Relaxed point defects in BiZn2Li3O6 (P3112)

Each is one defect in a periodic cell, named by the atoms that it adds and removes. Nearby atoms may have rearranged, and its site needn't be the most stable one. Unless it was free, the lattice is the bulk crystal's, which may come from another functional.

One O vacancy (Bi9Li27O53Zn18), relaxed in r2SCAN+rVV10:
107
Lattice="-7.9519 -4.591 0 7.9519 -4.591 0 -15.9038 0 14.68" pbc="T T T"
Zn -0.881 -6.623 0.017
Bi -3.536 -5.091 0.003
Zn -0.882 -3.557 0.008
Zn 1.766 -2.034 0.016
O 3.525 -5.102 1.139
O -1.766 -8.169 1.158
O -4.411 -6.603 1.174
O 0.9 -6.593 1.162
O -7.092 -5.085 1.167
O -1.787 -5.093 1.164
O -4.406 -3.577 1.168
O 0.901 -3.581 1.167
O -1.755 -2.005 1.167
Li -2.734 -6.672 2.424
Li -0.028 -4.974 2.403
Li -2.628 -3.486 2.446
Li 2.658 -3.51 2.437
Li -5.248 -2.19 2.417
Li -2.622 -0.561 2.444
Li -5.447 -5.03 2.529
Li -7.924 -3.492 2.458
Li 0 -1.936 2.559
O -3.656 -8.118 3.696
O -0.884 -6.633 3.715
O -8.94 -5.068 3.709
O -3.496 -5.114 3.719
O 1.785 -4.946 3.712
O -0.907 -3.606 3.702
O -6.173 -3.467 3.684
O -3.574 -1.984 3.728
O -6.33 -6.384 3.86
Zn -9.849 -3.562 4.676
Zn -7.012 -1.915 4.653
Zn -7.083 -8.042 4.902
Zn -9.71 -6.622 4.873
Zn -4.516 -6.558 4.897
Bi -12.392 -5.073 4.914
Bi -1.771 -5.103 4.901
Zn -4.436 -3.582 4.862
Bi -7.193 -4.893 5.138
O -2.533 -6.699 6.041
O -0.007 -5.223 6.036
O -5.292 -8.159 6.078
O -8.016 -6.711 6.138
O -10.627 -5.077 6.071
O -5.199 -5.083 6.137
O -2.636 -3.593 6.056
O -5.331 -2.016 6.062
Li -8.74 -8.1 7.333
Li -11.484 -6.654 7.346
Li -6.168 -6.667 7.32
Li -14.283 -5.214 7.299
Li -3.644 -5.151 7.331
Li -11.336 -3.51 7.304
Li -9.078 -5.415 7.399
Li -5.807 -3.537 7.402
Li -8.938 -1.877 7.422
O -9.733 -6.706 8.636
O -12.342 -5.141 8.643
O -7.049 -5.12 8.583
O -14.991 -3.615 8.617
O -9.666 -3.61 8.562
O -4.359 -3.591 8.636
O -12.351 -2.101 8.619
O -7.068 -2.116 8.562
O -9.709 -0.523 8.64
Bi -7.932 -3.617 9.739
Bi -10.584 -8.209 9.822
Zn -13.237 -6.657 9.81
Zn -7.926 -6.666 9.789
Zn -15.881 -5.138 9.803
Zn -10.59 -5.135 9.813
Zn -5.285 -5.148 9.795
Bi -13.233 -3.62 9.769
Zn -10.59 -2.08 9.802
O -14.117 -5.124 10.938
O -8.807 -5.118 10.917
O -6.197 -3.604 10.941
O -14.108 -2.101 10.95
O -8.803 -2.108 10.937
O -11.454 -6.695 10.987
O -16.789 -3.603 10.978
O -11.491 -3.604 10.961
O -11.469 -0.536 10.956
Li -15.024 -6.668 12.235
Li -12.26 -5.168 12.242
Li -6.97 -5.162 12.235
Li -15.095 -3.521 12.242
Li -9.784 -3.525 12.234
Li -12.366 -2.069 12.246
Li -12.458 -8.113 12.25
Li -9.711 -6.651 12.252
Li -17.56 -5.171 12.265
O -15.912 -8.17 13.509
O -18.566 -6.604 13.501
O -13.264 -6.612 13.486
O -21.181 -5.095 13.502
O -15.876 -5.094 13.496
O -10.565 -5.098 13.482
O -18.562 -3.584 13.52
O -13.261 -3.577 13.507
O -15.911 -2.012 13.501
Zn -14.14 -8.153 14.678
Zn -11.481 -6.625 14.669
Bi -14.128 -5.093 14.667
Bi -8.831 -5.087 14.674
Zn -11.487 -3.568 14.675
